Relaxed structures from a DFT study of the gas-phase ligand exchange Al(CH3)2Cl + Zn(C2H5)2 → Al(C2H5)(CH3)Cl + Zn(C2H5)(CH3)

They can include metastable forms and fragments. Learned potentials proposed many of the starting structures.

The products' complex (1 Al, 6 C, 1 Cl, 16 H and 1 Zn atoms, singlet), relaxed in ωB97X-D3(BJ):
25
pbc="F F F"
Al -0.036 0.104 1.51
C 0.215 -0.126 3.423
H -0.548 -0.789 3.863
H 0.146 0.842 3.948
H 1.204 -0.555 3.66
C -0.158 -1.883 0.709
H -0.853 -2.345 1.429
H 0.863 -1.967 1.128
H -0.105 -2.574 -0.152
Cl -2.09 0.827 0.939
Zn -1.034 -0.61 -0.754
C -1.448 -0.376 -2.65
H -0.556 -0.633 -3.247
H -2.221 -1.111 -2.937
C -1.921 1.047 -2.98
H -2.822 1.32 -2.407
H -1.152 1.8 -2.735
H -2.164 1.168 -4.05
C 1.181 1.095 0.32
H 1.23 2.137 0.686
H 0.779 1.197 -0.709
C 2.59 0.485 0.26
H 3.288 1.075 -0.358
H 3.04 0.405 1.265
H 2.574 -0.534 -0.162
